Relaxed surfaces of AlMn4B4 (Immm)

Miller indices refer to the conventional cell with roughly a = 2.9 Å, b = 18.7 Å, c = 3.0 Å. A slab's termination, or an adsorbate's site, needn't be the most stable one. Unless it was free, the lattice is the bulk crystal's, which may come from another functional.

A (010) slab (8 Al, 32 B and 32 Mn atoms, net moment 1.2 μB), relaxed in r2SCAN:
72
Lattice="2.9712 0 0 0 11.7046 0 0 0 33.2015" pbc="T T F"
Al 0 2.96 7.149
Al 0 5.826 7.147
Mn 1.486 1.477 8.719
Mn 1.486 7.304 8.711
Mn 1.486 10.252 8.701
Mn 1.486 4.392 8.764
B 0 0.024 9.404
B 0 2.947 9.446
B 0 5.87 9.444
B 0 8.793 9.397
B 1.486 0.024 10.374
B 1.486 2.938 10.412
B 1.486 5.864 10.408
B 1.486 8.788 10.361
Mn 0 1.474 11.073
Mn 0 4.411 11.093
Mn 0 7.34 11.066
Mn 0 10.254 11.055
Mn 1.486 2.921 12.672
Mn 1.486 5.86 12.674
Mn 1.486 8.779 12.656
Mn 1.486 11.699 12.655
B 0 1.46 13.35
B 0 10.244 13.349
B 0 4.401 13.355
B 0 7.333 13.356
B 1.486 1.449 14.312
B 1.486 4.388 14.316
B 1.486 7.32 14.314
B 1.486 10.234 14.307
Mn 0 0.005 14.988
Mn 0 2.933 14.989
Mn 0 5.866 14.995
Mn 0 8.792 14.995
Al 1.486 1.47 16.601
Al 1.486 4.396 16.601
Al 1.486 7.328 16.601
Al 1.486 10.254 16.6
Mn 0 0.014 18.213
Mn 0 2.932 18.207
Mn 0 5.858 18.207
Mn 0 8.791 18.213
B 1.486 1.49 18.894
B 1.486 4.404 18.888
B 1.486 7.336 18.886
B 1.486 10.275 18.89
B 0 4.391 19.845
B 0 7.323 19.847
B 0 1.48 19.853
B 0 10.264 19.852
Mn 1.486 0.025 20.546
Mn 1.486 2.945 20.545
Mn 1.486 5.864 20.527
Mn 1.486 8.802 20.529
Mn 0 1.47 22.147
Mn 0 4.384 22.135
Mn 0 7.313 22.109
Mn 0 10.25 22.129
B 1.486 2.936 22.84
B 1.486 5.86 22.794
B 1.486 8.786 22.789
B 1.486 11.7 22.827
B 0 2.931 23.805
B 0 5.854 23.758
B 0 8.777 23.755
B 0 11.7 23.797
Mn 1.486 7.332 24.437
Mn 1.486 1.472 24.5
Mn 1.486 4.42 24.49
Mn 1.486 10.247 24.483
Al 0 5.898 26.055
Al 0 8.764 26.052

A (010) slab (4 Al, 16 B and 16 Mn atoms), relaxed in r2SCAN with the first 16 atoms held:
36
Lattice="2.9712 0 0 0 5.8523 0 0 0 31.5907" pbc="T T F"
Mn 1.486 2.924 12.662
Mn 1.486 5.85 12.662
B 0 1.471 13.351
B 0 4.397 13.351
B 1.486 1.457 14.312
B 1.486 4.383 14.312
Mn 0 0.009 14.99
Mn 0 2.935 14.99
Al 1.486 1.473 16.601
Al 1.486 4.399 16.601
Mn 0 0.011 18.211
Mn 0 2.937 18.211
B 1.486 1.489 18.89
B 1.486 4.415 18.89
B 0 1.475 19.85
B 0 4.401 19.85
Al 0 2.924 7.125
Al 0 5.85 7.125
Mn 1.486 1.458 8.724
Mn 1.486 4.384 8.724
B 0 0.015 9.432
B 0 2.941 9.432
B 1.486 0.003 10.384
B 1.486 2.929 10.384
Mn 0 1.477 11.072
Mn 0 4.403 11.072
Mn 1.486 0.019 20.539
Mn 1.486 2.945 20.539
Mn 0 1.468 22.132
Mn 0 4.394 22.132
B 1.486 0.001 22.805
B 1.486 2.928 22.805
B 0 0 23.786
B 0 2.927 23.786
Mn 1.486 1.477 24.474
Mn 1.486 4.403 24.474

A (121) slab (12 Al, 48 B and 48 Mn atoms), relaxed in r2SCAN:
108
Lattice="8.3403 0 0 0.0386 9.6862 0 0 0 25.4657" pbc="T T F"
B 4.17 7.507 7.178
B 8.34 7.507 7.178
Mn 2.022 8.139 7.304
Mn 6.192 8.139 7.304
B 1.033 3.481 7.365
B 5.203 3.481 7.365
Mn 3.068 4.082 7.45
Mn 7.238 4.082 7.45
Al 4.087 0.029 7.53
Al 8.257 0.029 7.53
Mn 0.984 5.643 7.778
Mn 5.154 5.643 7.778
B 3.091 6.334 7.783
B 7.261 6.334 7.783
B 4.116 2.275 7.946
B 8.286 2.275 7.946
Mn 2.012 1.62 7.973
Mn 6.182 1.62 7.973
B 2.075 6.997 9.155
B 6.245 6.997 9.155
B 3.114 2.928 9.337
B 7.285 2.928 9.337
Mn 4.154 7.672 9.367
Mn 8.324 7.672 9.367
Mn 1.023 3.62 9.542
Mn 5.193 3.62 9.542
Al 2.076 9.256 9.657
Al 6.246 9.256 9.657
Mn 3.105 5.191 9.789
Mn 7.276 5.191 9.789
Mn 4.148 1.131 9.996
Mn 8.318 1.131 9.996
B 1.015 5.839 9.98
B 5.185 5.839 9.98
B 2.059 1.789 10.176
B 6.229 1.789 10.176
B 4.14 6.554 11.22
B 8.31 6.554 11.22
B 0.998 2.504 11.398
B 5.169 2.504 11.398
Mn 2.063 7.215 11.358
Mn 6.233 7.215 11.358
Mn 3.09 3.173 11.542
Mn 7.26 3.173 11.542
Al 4.148 8.796 11.721
Al 8.318 8.796 11.721
Mn 0.994 4.727 11.878
Mn 5.164 4.727 11.878
B 3.08 5.395 12.022
B 7.25 5.395 12.022
Mn 2.025 0.681 12.055
Mn 6.196 0.681 12.055
B 4.117 1.343 12.214
B 8.287 1.343 12.214
B 2.018 6.107 13.252
B 6.188 6.107 13.252
B 3.055 2.055 13.444
B 7.225 2.055 13.444
Mn 4.109 6.769 13.41
Mn 8.279 6.769 13.41
Mn 0.971 2.723 13.588
Mn 5.141 2.723 13.588
Al 2.025 8.34 13.744
Al 6.196 8.34 13.744
Mn 3.044 4.277 13.923
Mn 7.215 4.277 13.923
Mn 4.072 0.235 14.108
Mn 8.242 0.235 14.108
B 0.966 4.946 14.068
B 5.136 4.946 14.068
B 1.995 0.896 14.245
B 6.165 0.896 14.245
B 4.076 5.661 15.29
B 8.246 5.661 15.29
B 0.949 1.611 15.486
B 5.12 1.611 15.486
Mn 1.986 6.319 15.469
Mn 6.157 6.319 15.469
Mn 3.029 2.259 15.677
Mn 7.199 2.259 15.677
Al 4.097 7.88 15.808
Al 8.267 7.88 15.808
Mn 0.942 3.83 15.924
Mn 5.112 3.83 15.924
B 3.02 4.522 16.128
B 7.19 4.522 16.128
Mn 2.019 9.464 16.099
Mn 6.189 9.464 16.099
B 4.06 0.453 16.311
B 8.23 0.453 16.311
B 2.019 5.175 17.519
B 6.189 5.175 17.519
Mn 4.123 5.83 17.492
Mn 8.293 5.83 17.492
B 3.044 1.116 17.683
B 7.214 1.116 17.683
Mn 0.981 1.807 17.687
Mn 5.151 1.807 17.687
Al 2.048 7.421 17.936
Al 6.218 7.421 17.936
Mn 3.067 3.368 18.016
Mn 7.237 3.368 18.016
B 0.932 3.969 18.1
B 5.102 3.969 18.1
Mn 4.151 8.997 18.162
Mn 8.321 8.997 18.162
B 2.004 9.63 18.288
B 6.174 9.63 18.288

A (101) slab (10 Al, 40 B and 40 Mn atoms), relaxed in r2SCAN with the first 36 atoms held:
90
Lattice="8.3403 0 0 -2.0783 9.4607 0 0 0 23.6771" pbc="T T F"
B 3.05 3.253 10.276
B 7.22 3.253 10.276
Mn 0.971 3.942 10.283
Mn 5.142 3.942 10.283
Mn -1.124 5.526 10.271
Mn 3.046 5.526 10.271
B 0.968 6.215 10.278
B 5.138 6.215 10.278
Al 1.99 0.005 11.319
Al 6.16 0.005 11.319
Mn -0.095 1.615 11.319
Mn 4.075 1.615 11.319
B 2.001 2.293 11.329
B 6.171 2.293 11.329
B -0.1 7.176 11.31
B 4.07 7.176 11.31
Mn 1.996 7.855 11.32
Mn 6.166 7.855 11.32
B 0.933 3.255 12.361
B 5.103 3.255 12.361
Mn 3.025 3.944 12.367
Mn 7.195 3.944 12.367
Mn 0.929 5.527 12.356
Mn 5.1 5.527 12.356
B -1.149 6.217 12.363
B 3.021 6.217 12.363
Al 4.043 0.006 13.404
Al 8.213 0.006 13.404
Mn 1.958 1.617 13.404
Mn 6.129 1.617 13.404
B -0.116 2.295 13.414
B 4.054 2.295 13.414
B 1.953 7.178 13.394
B 6.124 7.178 13.394
Mn -0.121 7.856 13.405
Mn 4.049 7.856 13.405
Al 1.971 0.006 7.033
Al 6.142 0.006 7.033
Mn -0.116 1.604 7.145
Mn 4.054 1.604 7.145
B 2.027 2.232 7.184
B 6.197 2.232 7.184
B -0.069 7.238 7.183
B 4.101 7.238 7.183
Mn 1.963 7.884 7.178
Mn 6.133 7.884 7.178
B -1.133 6.206 8.028
B 3.037 6.206 8.028
B 0.968 3.254 8.057
B 5.139 3.254 8.057
Mn 0.927 5.547 8.139
Mn 5.097 5.547 8.139
Mn 3.028 3.917 8.168
Mn 7.198 3.917 8.168
Al 4.088 0.011 9.244
Al 8.258 0.011 9.244
B -0.058 2.324 9.223
B 4.112 2.324 9.223
B 2.031 7.149 9.218
B 6.201 7.149 9.218
Mn 2.01 1.615 9.272
Mn 6.18 1.615 9.272
Mn -0.064 7.864 9.276
Mn 4.106 7.864 9.276
Mn -1.175 5.532 14.405
Mn 2.995 5.532 14.405
B 0.893 6.242 14.448
B 5.063 6.242 14.448
B 2.996 3.233 14.492
B 7.167 3.233 14.492
Mn 0.929 3.938 14.452
Mn 5.099 3.938 14.452
Mn -0.096 1.63 15.497
Mn 4.075 1.63 15.497
Mn 1.994 7.823 15.508
Mn 6.164 7.823 15.508
B 1.973 2.248 15.64
B 6.143 2.248 15.64
Al -0.099 9.457 15.554
Al 4.071 9.457 15.554
B -0.105 7.183 15.662
B 4.065 7.183 15.662
B 0.895 3.259 16.51
B 5.065 3.259 16.51
Mn 0.941 5.508 16.516
Mn 5.111 5.508 16.516
B -1.192 6.144 16.497
B 2.979 6.144 16.497
Mn 3.019 3.921 16.61
Mn 7.189 3.921 16.61

A (141) slab (12 Al, 48 B and 48 Mn atoms), relaxed in r2SCAN with the first 40 atoms held:
108
Lattice="8.3403 0 0 2.1555 10.3361 0 0 0 25.3736" pbc="T T F"
Al 2.092 8.657 10.601
Al 6.262 8.657 10.601
B 0.996 1.714 10.957
B 5.166 1.714 10.957
Mn 3.088 2.342 11.241
Mn 7.258 2.342 11.241
Mn 4.178 10.131 11.25
Mn 8.348 10.131 11.25
B 4.118 0.411 11.533
B 8.288 0.411 11.533
B 4.134 5.727 11.577
B 8.304 5.727 11.577
Mn 0.993 3.796 11.869
Mn 5.163 3.796 11.869
Mn 2.059 6.343 11.859
Mn 6.23 6.343 11.859
B 3.085 4.424 12.153
B 7.255 4.424 12.153
Al 4.145 7.817 12.509
Al 8.315 7.817 12.509
B 3.05 0.875 12.865
B 7.22 0.875 12.865
Mn 0.971 1.503 13.149
Mn 5.142 1.503 13.149
Mn 2.061 9.291 13.158
Mn 6.231 9.291 13.158
B 4.156 9.908 13.441
B 8.326 9.908 13.441
B 2.017 4.887 13.485
B 6.187 4.887 13.485
Mn 3.046 2.956 13.777
Mn 7.217 2.956 13.777
Mn 4.113 5.503 13.768
Mn 8.283 5.503 13.768
B 0.968 3.584 14.061
B 5.138 3.584 14.061
Al 2.028 6.977 14.417
Al 6.198 6.977 14.417
B 0.933 0.035 14.773
B 5.103 0.035 14.773
B 1.032 3.504 7.216
B 5.202 3.504 7.216
Mn 2.012 1.555 7.406
Mn 6.182 1.555 7.406
Mn 3.071 4.048 7.403
Mn 7.242 4.048 7.403
B 4.145 2.242 7.663
B 8.315 2.242 7.663
B 4.201 7.408 7.812
B 8.371 7.408 7.812
Mn 5.17 5.5 8.055
Mn 9.34 5.5 8.055
Mn 2.056 8.038 8.055
Mn 6.226 8.038 8.055
B 3.102 6.166 8.181
B 7.273 6.166 8.181
Al 4.177 9.484 8.636
Al 8.347 9.484 8.636
B 3.111 2.563 9.061
B 7.281 2.563 9.061
Mn 4.152 0.644 9.228
Mn 8.322 0.644 9.228
Mn 1.029 3.191 9.389
Mn 5.2 3.191 9.389
B 2.06 1.249 9.612
B 6.23 1.249 9.612
B 2.078 6.563 9.649
B 6.248 6.563 9.649
Mn 3.103 4.668 9.936
Mn 7.273 4.668 9.936
Mn 4.163 7.178 9.987
Mn 8.333 7.178 9.987
B 5.19 5.266 10.236
B 9.36 5.266 10.236
Mn 3.023 0.633 15.096
Mn 7.193 0.633 15.096
Mn 4.116 8.444 15.053
Mn 8.286 8.444 15.053
B 4.076 4.059 15.388
B 8.246 4.059 15.388
B 2.036 9.066 15.38
B 6.206 9.066 15.38
Mn 0.938 2.128 15.65
Mn 5.108 2.128 15.65
Mn 1.997 4.657 15.673
Mn 6.167 4.657 15.673
B 3.01 2.765 15.971
B 7.18 2.765 15.971
Al 4.131 6.122 16.533
Al 8.301 6.122 16.533
B 5.197 9.485 16.856
B 9.367 9.485 16.856
Mn 2.071 7.609 16.952
Mn 6.242 7.609 16.952
Mn 3.129 10.146 16.972
Mn 7.299 10.146 16.972
B 4.104 8.241 17.232
B 8.275 8.241 17.232
B 2.018 3.129 17.47
B 6.188 3.129 17.47
Mn 4.147 3.713 17.531
Mn 8.317 3.713 17.531
Mn 3.072 1.261 17.607
Mn 7.242 1.261 17.607
B 0.944 1.818 17.808
B 5.114 1.818 17.808
Al 2.09 5.271 18.183
Al 6.26 5.271 18.183
